Relaxed structures from a DFT study of Ir(acac)3 adsorbed on Ir(111)

They can include metastable forms and reference structures, such as a clean host or a free molecule. Learned potentials proposed many of the starting structures, and made any amorphous part.

A slab (C15H21Ir151O6), relaxed in rev-vdW-DF2 with the first 100 atoms held:
193
Lattice="13.643 0 0 -6.8215 11.8152 0 0 0 32.5" pbc="T T F"
Ir 1.364 0.788 6
Ir 4.093 0.788 6
Ir 6.821 0.788 6
Ir 9.55 0.788 6
Ir 12.279 0.788 6
Ir 0 3.151 6
Ir 2.729 3.151 6
Ir 5.457 3.151 6
Ir 8.186 3.151 6
Ir 10.914 3.151 6
Ir -1.364 5.514 6
Ir 1.364 5.514 6
Ir 4.093 5.514 6
Ir 6.822 5.514 6
Ir 9.55 5.514 6
Ir -2.729 7.877 6
Ir 0 7.877 6
Ir 2.729 7.877 6
Ir 5.457 7.877 6
Ir 8.186 7.877 6
Ir -4.093 10.24 6
Ir -1.364 10.24 6
Ir 1.364 10.24 6
Ir 4.093 10.24 6
Ir 6.822 10.24 6
Ir 0 0 8.228
Ir 2.729 0 8.228
Ir 5.457 0 8.228
Ir 8.186 0 8.228
Ir 10.914 0 8.228
Ir -1.364 2.363 8.228
Ir 1.364 2.363 8.228
Ir 4.093 2.363 8.228
Ir 6.822 2.363 8.228
Ir 9.55 2.363 8.228
Ir -2.729 4.726 8.228
Ir 0 4.726 8.228
Ir 2.729 4.726 8.228
Ir 5.457 4.726 8.228
Ir 8.186 4.726 8.228
Ir -4.093 7.089 8.228
Ir -1.364 7.089 8.228
Ir 1.364 7.089 8.228
Ir 4.093 7.089 8.228
Ir 6.821 7.089 8.228
Ir -5.457 9.452 8.228
Ir -2.729 9.452 8.228
Ir 0 9.452 8.228
Ir 2.729 9.452 8.228
Ir 5.457 9.452 8.228
Ir 0 1.575 10.456
Ir 2.729 1.575 10.456
Ir 5.457 1.575 10.456
Ir 8.186 1.575 10.456
Ir 10.914 1.575 10.456
Ir -1.364 3.938 10.456
Ir 1.364 3.938 10.456
Ir 4.093 3.938 10.456
Ir 6.822 3.938 10.456
Ir 9.55 3.938 10.456
Ir -2.729 6.301 10.456
Ir 0 6.301 10.456
Ir 2.729 6.301 10.456
Ir 5.457 6.301 10.456
Ir 8.186 6.301 10.456
Ir -4.093 8.665 10.456
Ir -1.364 8.665 10.456
Ir 1.364 8.665 10.456
Ir 4.093 8.665 10.456
Ir 6.821 8.665 10.456
Ir -5.457 11.027 10.456
Ir -2.729 11.027 10.456
Ir 0 11.027 10.456
Ir 2.729 11.027 10.456
Ir 5.457 11.027 10.456
Ir 1.364 0.788 12.684
Ir 4.093 0.788 12.684
Ir 6.821 0.788 12.684
Ir 9.55 0.788 12.684
Ir 12.279 0.788 12.684
Ir 0 3.151 12.684
Ir 2.729 3.151 12.684
Ir 5.457 3.151 12.684
Ir 8.186 3.151 12.684
Ir 10.914 3.151 12.684
Ir -1.364 5.514 12.684
Ir 1.364 5.514 12.684
Ir 4.093 5.514 12.684
Ir 6.822 5.514 12.684
Ir 9.55 5.514 12.684
Ir -2.729 7.877 12.684
Ir 0 7.877 12.684
Ir 2.729 7.877 12.684
Ir 5.457 7.877 12.684
Ir 8.186 7.877 12.684
Ir -4.093 10.24 12.684
Ir -1.364 10.24 12.684
Ir 1.364 10.24 12.684
Ir 4.093 10.24 12.684
Ir 6.822 10.24 12.684
Ir 0.003 -0.001 14.902
Ir 2.732 0 14.902
Ir 5.457 0.002 14.9
Ir -1.36 2.362 14.901
Ir 1.372 2.365 14.9
Ir 4.096 2.37 14.905
Ir 6.82 2.379 14.927
Ir 9.549 2.361 14.899
Ir 0.005 4.726 14.9
Ir 2.74 4.724 14.902
Ir 5.454 4.735 14.915
Ir 8.164 4.716 14.944
Ir 10.91 4.723 14.899
Ir -1.365 7.087 14.896
Ir 1.368 7.086 14.9
Ir 4.102 7.082 14.916
Ir 6.812 7.078 14.932
Ir 9.538 7.08 14.905
Ir -2.729 9.449 14.897
Ir 2.73 9.448 14.902
Ir 5.457 9.448 14.896
Ir 8.183 9.448 14.902
Ir 0.002 9.45 14.895
Ir 1.363 11.813 14.898
Ir 4.095 11.812 14.899
Ir 5.45 1.532 17.072
Ir 0.004 1.576 17.086
Ir 2.724 1.57 17.086
Ir 8.2 1.55 17.081
Ir 10.921 1.576 17.081
Ir -1.357 3.937 17.09
Ir 1.366 3.935 17.083
Ir 9.578 3.935 17.087
Ir -2.723 6.296 17.079
Ir -0.01 6.303 17.087
Ir 2.687 6.313 17.062
Ir 8.193 6.308 17.103
Ir -4.093 8.673 17.075
Ir -1.365 8.662 17.082
Ir 1.356 8.666 17.087
Ir 4.087 8.69 17.083
Ir 6.828 8.686 17.091
Ir -5.456 11.034 17.091
Ir -2.73 11.017 17.09
Ir -0.001 11.018 17.087
Ir 2.724 11.026 17.086
Ir 5.461 11.031 17.086
Ir 4.125 3.933 17.158
Ir 6.84 3.912 17.153
Ir 5.448 6.354 17.211
O 6.21 3.81 19.145
C 4.833 4.282 19.13
C 4.841 5.787 19.224
H 3.788 6.16 19.225
H 10.821 1.635 19.729
H -2.999 7.221 19.65
H -4.509 8.14 19.704
H 2.89 3.924 19.948
H 3.95 2.497 20.001
C 3.922 3.587 20.13
H 10.164 0.031 20.199
O 8.388 5.709 20.16
H 4.31 8.226 20.188
C -3.801 7.569 20.328
O 8.846 2.989 20.434
C 5.421 6.387 20.429
H 6.062 8.405 20.36
C 10.224 1.091 20.48
C 8.866 1.711 20.62
C 5.188 7.835 20.722
H 4.839 0.225 20.791
Ir 7.288 4.154 20.872
C 9.161 6.387 20.946
C 7.764 0.926 20.977
H 1.088 11.662 20.969
H -3.357 8.229 21.082
H 4.199 3.83 21.167
O 6.04 5.721 21.316
H 10.753 1.173 21.444
C 6.512 1.392 21.404
O 6.172 2.624 21.567
C 5.422 0.403 21.712
H 5.101 7.994 21.806
H -0.992 11.253 22.04
C 9.436 6.113 22.295
H 4.743 0.807 22.473
O 8.046 4.221 22.721
H -3.501 6.786 22.778
C 8.923 5.085 23.09
C 9.383 4.917 24.512
H 9.918 3.961 24.61
H 10.046 5.73 24.826
H 8.512 4.872 25.18

A slab (C15H21Ir151O6), relaxed in rev-vdW-DF2 with the first 100 atoms held:
193
Lattice="13.643 0 0 -6.8215 11.8152 0 0 0 32.5" pbc="T T F"
Ir 1.364 0.788 6
Ir 4.093 0.788 6
Ir 6.821 0.788 6
Ir 9.55 0.788 6
Ir 12.279 0.788 6
Ir 0 3.151 6
Ir 2.729 3.151 6
Ir 5.457 3.151 6
Ir 8.186 3.151 6
Ir 10.914 3.151 6
Ir -1.364 5.514 6
Ir 1.364 5.514 6
Ir 4.093 5.514 6
Ir 6.822 5.514 6
Ir 9.55 5.514 6
Ir -2.729 7.877 6
Ir 0 7.877 6
Ir 2.729 7.877 6
Ir 5.457 7.877 6
Ir 8.186 7.877 6
Ir -4.093 10.24 6
Ir -1.364 10.24 6
Ir 1.364 10.24 6
Ir 4.093 10.24 6
Ir 6.822 10.24 6
Ir 0 0 8.228
Ir 2.729 0 8.228
Ir 5.457 0 8.228
Ir 8.186 0 8.228
Ir 10.914 0 8.228
Ir -1.364 2.363 8.228
Ir 1.364 2.363 8.228
Ir 4.093 2.363 8.228
Ir 6.822 2.363 8.228
Ir 9.55 2.363 8.228
Ir -2.729 4.726 8.228
Ir 0 4.726 8.228
Ir 2.729 4.726 8.228
Ir 5.457 4.726 8.228
Ir 8.186 4.726 8.228
Ir -4.093 7.089 8.228
Ir -1.364 7.089 8.228
Ir 1.364 7.089 8.228
Ir 4.093 7.089 8.228
Ir 6.821 7.089 8.228
Ir -5.457 9.452 8.228
Ir -2.729 9.452 8.228
Ir 0 9.452 8.228
Ir 2.729 9.452 8.228
Ir 5.457 9.452 8.228
Ir 0 1.575 10.456
Ir 2.729 1.575 10.456
Ir 5.457 1.575 10.456
Ir 8.186 1.575 10.456
Ir 10.914 1.575 10.456
Ir -1.364 3.938 10.456
Ir 1.364 3.938 10.456
Ir 4.093 3.938 10.456
Ir 6.822 3.938 10.456
Ir 9.55 3.938 10.456
Ir -2.729 6.301 10.456
Ir 0 6.301 10.456
Ir 2.729 6.301 10.456
Ir 5.457 6.301 10.456
Ir 8.186 6.301 10.456
Ir -4.093 8.665 10.456
Ir -1.364 8.665 10.456
Ir 1.364 8.665 10.456
Ir 4.093 8.665 10.456
Ir 6.821 8.665 10.456
Ir -5.457 11.027 10.456
Ir -2.729 11.027 10.456
Ir 0 11.027 10.456
Ir 2.729 11.027 10.456
Ir 5.457 11.027 10.456
Ir 1.364 0.788 12.684
Ir 4.093 0.788 12.684
Ir 6.821 0.788 12.684
Ir 9.55 0.788 12.684
Ir 12.279 0.788 12.684
Ir 0 3.151 12.684
Ir 2.729 3.151 12.684
Ir 5.457 3.151 12.684
Ir 8.186 3.151 12.684
Ir 10.914 3.151 12.684
Ir -1.364 5.514 12.684
Ir 1.364 5.514 12.684
Ir 4.093 5.514 12.684
Ir 6.822 5.514 12.684
Ir 9.55 5.514 12.684
Ir -2.729 7.877 12.684
Ir 0 7.877 12.684
Ir 2.729 7.877 12.684
Ir 5.457 7.877 12.684
Ir 8.186 7.877 12.684
Ir -4.093 10.24 12.684
Ir -1.364 10.24 12.684
Ir 1.364 10.24 12.684
Ir 4.093 10.24 12.684
Ir 6.822 10.24 12.684
Ir 0.005 0.018 14.903
Ir 2.728 0.015 14.916
Ir 5.457 0 14.892
Ir 10.918 0.005 14.898
Ir -1.358 2.38 14.927
Ir 4.08 2.358 14.924
Ir 6.824 2.365 14.897
Ir 9.556 2.365 14.893
Ir -2.718 4.72 14.912
Ir -0.007 4.723 14.917
Ir 2.714 4.714 14.927
Ir 5.454 4.724 14.902
Ir 8.188 4.727 14.897
Ir -4.09 7.085 14.896
Ir -1.359 7.08 14.895
Ir 1.363 7.082 14.901
Ir 4.09 7.088 14.9
Ir 6.821 7.088 14.891
Ir -2.728 9.448 14.894
Ir 0.002 9.445 14.894
Ir -5.456 9.454 14.892
Ir 2.73 9.45 14.901
Ir 5.458 9.456 14.895
Ir 1.366 11.813 14.898
Ir 1.381 2.38 14.991
Ir -0.029 1.566 17.095
Ir 5.484 1.567 17.065
Ir 8.189 1.57 17.082
Ir 10.901 1.559 17.088
Ir 6.823 3.944 17.085
Ir 9.52 3.931 17.076
Ir 4.12 3.953 17.087
Ir -2.768 6.333 17.055
Ir 0.012 6.299 17.137
Ir 2.758 6.33 17.073
Ir 5.463 6.308 17.086
Ir 8.176 6.307 17.082
Ir -4.097 8.668 17.081
Ir -1.362 8.665 17.076
Ir 1.369 8.674 17.08
Ir 4.101 8.674 17.085
Ir 6.816 8.662 17.078
Ir -5.474 11.008 17.06
Ir -2.703 10.996 17.067
Ir 0.006 11.021 17.081
Ir 2.727 11.025 17.088
Ir 5.449 11.024 17.084
Ir -1.413 3.926 17.202
Ir 1.383 3.962 17.176
Ir 2.76 1.545 17.263
C -0.005 5.598 19.127
O 1.125 4.7 19.184
C -1.295 4.813 19.189
H -2.157 5.528 19.165
H 3.567 0.223 19.51
C 2.975 1.146 19.533
H 5.656 1.335 19.582
H -5.11 10.545 19.562
C 1.586 0.886 19.876
H -0.707 7.476 19.887
H 9.941 4.029 20.029
H 6.895 11.174 19.989
O 0.716 1.782 20.121
C 3.748 2.243 20.09
C 0.081 6.745 20.124
H 1.055 7.247 20.06
C -5.669 11.294 20.146
H 5.743 3.038 20.154
C 5.225 2.078 20.273
H 10.626 2.412 20.287
C -1.562 3.957 20.339
O 3.266 3.311 20.581
C 10.691 3.467 20.603
Ir 1.302 3.561 20.858
O -0.695 3.649 21.217
H -0.07 6.386 21.155
H -5.451 11.112 21.217
H 5.388 1.718 21.306
H 10.481 3.511 21.681
O 1.906 5.255 21.75
O 1.516 2.417 22.516
H 3.739 6.902 22.683
C 2.379 5.277 22.942
H 2.125 7.385 23.217
C 2.909 6.625 23.349
C 2.005 2.882 23.613
C 2.428 4.197 23.841
H 2.726 1.014 24.372
H 3.257 6.636 24.388
C 2.105 1.857 24.71
H 2.84 4.409 24.826
H 1.104 1.454 24.926
H 2.532 2.275 25.628

A slab (C15H21Ir151O6), relaxed in rev-vdW-DF2 with the first 100 atoms held:
193
Lattice="13.643 0 0 -6.8215 11.8152 0 0 0 32.5" pbc="T T F"
Ir 1.364 0.788 6
Ir 4.093 0.788 6
Ir 6.821 0.788 6
Ir 9.55 0.788 6
Ir 12.279 0.788 6
Ir 0 3.151 6
Ir 2.729 3.151 6
Ir 5.457 3.151 6
Ir 8.186 3.151 6
Ir 10.914 3.151 6
Ir -1.364 5.514 6
Ir 1.364 5.514 6
Ir 4.093 5.514 6
Ir 6.822 5.514 6
Ir 9.55 5.514 6
Ir -2.729 7.877 6
Ir 0 7.877 6
Ir 2.729 7.877 6
Ir 5.457 7.877 6
Ir 8.186 7.877 6
Ir -4.093 10.24 6
Ir -1.364 10.24 6
Ir 1.364 10.24 6
Ir 4.093 10.24 6
Ir 6.822 10.24 6
Ir 0 0 8.228
Ir 2.729 0 8.228
Ir 5.457 0 8.228
Ir 8.186 0 8.228
Ir 10.914 0 8.228
Ir -1.364 2.363 8.228
Ir 1.364 2.363 8.228
Ir 4.093 2.363 8.228
Ir 6.822 2.363 8.228
Ir 9.55 2.363 8.228
Ir -2.729 4.726 8.228
Ir 0 4.726 8.228
Ir 2.729 4.726 8.228
Ir 5.457 4.726 8.228
Ir 8.186 4.726 8.228
Ir -4.093 7.089 8.228
Ir -1.364 7.089 8.228
Ir 1.364 7.089 8.228
Ir 4.093 7.089 8.228
Ir 6.821 7.089 8.228
Ir -5.457 9.452 8.228
Ir -2.729 9.452 8.228
Ir 0 9.452 8.228
Ir 2.729 9.452 8.228
Ir 5.457 9.452 8.228
Ir 0 1.575 10.456
Ir 2.729 1.575 10.456
Ir 5.457 1.575 10.456
Ir 8.186 1.575 10.456
Ir 10.914 1.575 10.456
Ir -1.364 3.938 10.456
Ir 1.364 3.938 10.456
Ir 4.093 3.938 10.456
Ir 6.822 3.938 10.456
Ir 9.55 3.938 10.456
Ir -2.729 6.301 10.456
Ir 0 6.301 10.456
Ir 2.729 6.301 10.456
Ir 5.457 6.301 10.456
Ir 8.186 6.301 10.456
Ir -4.093 8.665 10.456
Ir -1.364 8.665 10.456
Ir 1.364 8.665 10.456
Ir 4.093 8.665 10.456
Ir 6.821 8.665 10.456
Ir -5.457 11.027 10.456
Ir -2.729 11.027 10.456
Ir 0 11.027 10.456
Ir 2.729 11.027 10.456
Ir 5.457 11.027 10.456
Ir 1.364 0.788 12.684
Ir 4.093 0.788 12.684
Ir 6.821 0.788 12.684
Ir 9.55 0.788 12.684
Ir 12.279 0.788 12.684
Ir 0 3.151 12.684
Ir 2.729 3.151 12.684
Ir 5.457 3.151 12.684
Ir 8.186 3.151 12.684
Ir 10.914 3.151 12.684
Ir -1.364 5.514 12.684
Ir 1.364 5.514 12.684
Ir 4.093 5.514 12.684
Ir 6.822 5.514 12.684
Ir 9.55 5.514 12.684
Ir -2.729 7.877 12.684
Ir 0 7.877 12.684
Ir 2.729 7.877 12.684
Ir 5.457 7.877 12.684
Ir 8.186 7.877 12.684
Ir -4.093 10.24 12.684
Ir -1.364 10.24 12.684
Ir 1.364 10.24 12.684
Ir 4.093 10.24 12.684
Ir 6.822 10.24 12.684
Ir 0.005 0.018 14.903
Ir 2.729 0.015 14.916
Ir 5.457 0 14.892
Ir 10.918 0.005 14.898
Ir -1.358 2.381 14.927
Ir 4.08 2.358 14.924
Ir 6.824 2.365 14.897
Ir 9.556 2.365 14.893
Ir -2.717 4.72 14.912
Ir -0.007 4.723 14.916
Ir 2.714 4.715 14.927
Ir 5.454 4.724 14.902
Ir 8.188 4.727 14.897
Ir -4.09 7.085 14.895
Ir -1.359 7.08 14.895
Ir 1.363 7.082 14.901
Ir 4.09 7.088 14.9
Ir 6.821 7.088 14.891
Ir -2.728 9.448 14.894
Ir 0.002 9.445 14.894
Ir -5.456 9.454 14.893
Ir 2.73 9.45 14.901
Ir 5.459 9.456 14.895
Ir 1.366 11.813 14.898
Ir 1.381 2.38 14.992
Ir -0.028 1.566 17.095
Ir 5.484 1.567 17.064
Ir 8.189 1.571 17.082
Ir 10.902 1.559 17.088
Ir 6.823 3.944 17.085
Ir 9.521 3.931 17.076
Ir 4.12 3.953 17.087
Ir -2.768 6.334 17.055
Ir 0.011 6.299 17.136
Ir 2.759 6.33 17.073
Ir 5.463 6.308 17.086
Ir 8.177 6.308 17.082
Ir -4.096 8.668 17.081
Ir -1.362 8.665 17.076
Ir 1.369 8.674 17.08
Ir 4.101 8.674 17.085
Ir 6.817 8.662 17.078
Ir -5.474 11.008 17.06
Ir -2.703 10.996 17.067
Ir 0.007 11.021 17.081
Ir 2.727 11.026 17.088
Ir 5.449 11.024 17.084
Ir -1.412 3.926 17.203
Ir 1.383 3.962 17.175
Ir 2.76 1.545 17.263
C -0.002 5.6 19.126
O 1.132 4.705 19.181
C -1.288 4.809 19.192
H -2.154 5.519 19.17
H 3.569 0.224 19.511
C 2.98 1.149 19.535
H 5.662 1.326 19.579
H -5.116 10.554 19.56
C 1.591 0.894 19.883
H -0.71 7.473 19.891
H 9.956 4.014 20.044
H 6.894 11.19 19.994
O 0.727 1.794 20.135
C 3.758 2.244 20.085
H 5.758 3.03 20.149
C 0.083 6.746 20.123
H 1.053 7.255 20.055
C -5.67 11.303 20.149
C 5.235 2.072 20.269
H 10.655 2.402 20.294
C -1.546 3.957 20.348
O 3.282 3.318 20.571
C 10.712 3.456 20.614
Ir 1.321 3.575 20.858
O -0.676 3.663 21.226
H -0.06 6.386 21.156
H -5.45 11.116 21.218
H 5.395 1.713 21.303
H 10.504 3.494 21.693
O 1.938 5.274 21.731
O 1.551 2.442 22.522
H 3.807 6.912 22.615
C 2.44 5.301 22.912
H 2.207 7.413 23.173
C 2.986 6.647 23.299
C 2.067 2.911 23.605
C 2.504 4.225 23.815
H 3.353 6.664 24.331
H 2.805 1.049 24.362
C 2.188 1.892 24.706
H 2.94 4.44 24.789
H 1.193 1.488 24.942
H 2.631 2.316 25.614

A slab (C15H21Ir151O6), relaxed in rev-vdW-DF2 with the first 100 atoms held:
193
Lattice="13.643 0 0 -6.8215 11.8152 0 0 0 32.5" pbc="T T F"
Ir 1.364 0.788 6
Ir 4.093 0.788 6
Ir 6.821 0.788 6
Ir 9.55 0.788 6
Ir 12.279 0.788 6
Ir 0 3.151 6
Ir 2.729 3.151 6
Ir 5.457 3.151 6
Ir 8.186 3.151 6
Ir 10.914 3.151 6
Ir -1.364 5.514 6
Ir 1.364 5.514 6
Ir 4.093 5.514 6
Ir 6.822 5.514 6
Ir 9.55 5.514 6
Ir -2.729 7.877 6
Ir 0 7.877 6
Ir 2.729 7.877 6
Ir 5.457 7.877 6
Ir 8.186 7.877 6
Ir -4.093 10.24 6
Ir -1.364 10.24 6
Ir 1.364 10.24 6
Ir 4.093 10.24 6
Ir 6.822 10.24 6
Ir 0 0 8.228
Ir 2.729 0 8.228
Ir 5.457 0 8.228
Ir 8.186 0 8.228
Ir 10.914 0 8.228
Ir -1.364 2.363 8.228
Ir 1.364 2.363 8.228
Ir 4.093 2.363 8.228
Ir 6.822 2.363 8.228
Ir 9.55 2.363 8.228
Ir -2.729 4.726 8.228
Ir 0 4.726 8.228
Ir 2.729 4.726 8.228
Ir 5.457 4.726 8.228
Ir 8.186 4.726 8.228
Ir -4.093 7.089 8.228
Ir -1.364 7.089 8.228
Ir 1.364 7.089 8.228
Ir 4.093 7.089 8.228
Ir 6.821 7.089 8.228
Ir -5.457 9.452 8.228
Ir -2.729 9.452 8.228
Ir 0 9.452 8.228
Ir 2.729 9.452 8.228
Ir 5.457 9.452 8.228
Ir 0 1.575 10.456
Ir 2.729 1.575 10.456
Ir 5.457 1.575 10.456
Ir 8.186 1.575 10.456
Ir 10.914 1.575 10.456
Ir -1.364 3.938 10.456
Ir 1.364 3.938 10.456
Ir 4.093 3.938 10.456
Ir 6.822 3.938 10.456
Ir 9.55 3.938 10.456
Ir -2.729 6.301 10.456
Ir 0 6.301 10.456
Ir 2.729 6.301 10.456
Ir 5.457 6.301 10.456
Ir 8.186 6.301 10.456
Ir -4.093 8.665 10.456
Ir -1.364 8.665 10.456
Ir 1.364 8.665 10.456
Ir 4.093 8.665 10.456
Ir 6.821 8.665 10.456
Ir -5.457 11.027 10.456
Ir -2.729 11.027 10.456
Ir 0 11.027 10.456
Ir 2.729 11.027 10.456
Ir 5.457 11.027 10.456
Ir 1.364 0.788 12.684
Ir 4.093 0.788 12.684
Ir 6.821 0.788 12.684
Ir 9.55 0.788 12.684
Ir 12.279 0.788 12.684
Ir 0 3.151 12.684
Ir 2.729 3.151 12.684
Ir 5.457 3.151 12.684
Ir 8.186 3.151 12.684
Ir 10.914 3.151 12.684
Ir -1.364 5.514 12.684
Ir 1.364 5.514 12.684
Ir 4.093 5.514 12.684
Ir 6.822 5.514 12.684
Ir 9.55 5.514 12.684
Ir -2.729 7.877 12.684
Ir 0 7.877 12.684
Ir 2.729 7.877 12.684
Ir 5.457 7.877 12.684
Ir 8.186 7.877 12.684
Ir -4.093 10.24 12.684
Ir -1.364 10.24 12.684
Ir 1.364 10.24 12.684
Ir 4.093 10.24 12.684
Ir 6.822 10.24 12.684
Ir 0.009 0.001 14.9
Ir 2.736 0.009 14.902
Ir 5.457 0.01 14.918
Ir 10.918 0.001 14.899
Ir -1.359 2.364 14.901
Ir 1.378 2.357 14.911
Ir 4.097 2.354 14.911
Ir 6.807 2.352 14.926
Ir 9.55 2.363 14.9
Ir -2.728 4.725 14.897
Ir 0.003 4.724 14.9
Ir 2.738 4.719 14.912
Ir 5.444 4.708 14.946
Ir 8.178 4.72 14.899
Ir -4.094 7.089 14.896
Ir -1.365 7.091 14.896
Ir 1.363 7.09 14.893
Ir 4.103 7.081 14.919
Ir 6.814 7.077 14.918
Ir 5.458 9.45 14.903
Ir -5.452 9.453 14.896
Ir -2.727 9.457 14.899
Ir -0.002 9.454 14.898
Ir 2.729 9.451 14.896
Ir 1.363 11.814 14.895
Ir -0.004 1.571 17.081
Ir 8.216 1.574 17.074
Ir 10.924 1.574 17.09
Ir -1.372 3.942 17.085
Ir 6.854 3.941 17.085
Ir 9.554 3.939 17.086
Ir 1.323 3.957 17.068
Ir 4.068 3.973 17.125
Ir -2.73 6.303 17.084
Ir -0.009 6.307 17.086
Ir 2.7 6.326 17.074
Ir 5.462 6.307 17.141
Ir 8.205 6.295 17.082
Ir -4.09 8.658 17.085
Ir -1.364 8.662 17.086
Ir 1.361 8.668 17.088
Ir 4.085 8.677 17.086
Ir 6.836 8.688 17.072
Ir -5.456 11.035 17.084
Ir -2.736 10.993 17.07
Ir 0.014 11.013 17.079
Ir 2.736 11.025 17.085
Ir 5.459 11.035 17.087
Ir 5.485 1.547 17.209
Ir 2.757 1.609 17.179
O 3.549 3.575 19.143
C 3.397 2.141 19.167
C 4.743 1.475 19.298
H 6.965 8.108 19.341
H 4.647 0.405 19.531
O 5.367 6.1 19.528
H 1.347 2.204 19.841
H 6.938 0.1 19.866
C 5.944 2.036 19.895
H 2.113 0.602 19.962
H 8.028 1.513 20.024
C 5.081 7.293 20.034
C 2.28 1.681 20.095
H 0.854 7.173 20.121
O 6.167 3.263 20.213
C 6.224 8.246 20.153
H 5.899 9.293 20.19
C 7.048 1.099 20.305
C 3.83 7.649 20.521
Ir 4.624 4.502 20.626
H 3.655 8.713 20.689
C 2.786 6.768 20.885
H 2.529 1.885 21.144
O 2.953 5.516 21.114
C 1.394 7.279 21.081
H 6.754 7.991 21.089
H 1.387 8.345 21.343
H 7.024 1.028 21.408
H 0.864 6.687 21.836
O 4.088 3.045 21.895
O 5.771 5.439 21.992
C 4.596 2.916 23.074
C 6.047 4.954 23.147
H 4.313 0.796 23.209
H 7.979 5.833 23.389
C 5.52 3.768 23.684
C 4.097 1.697 23.803
H 3.004 1.754 23.915
C 7.026 5.778 23.937
H 6.649 6.806 24.038
H 5.852 3.494 24.683
H 4.555 1.596 24.794
H 7.207 5.359 24.933
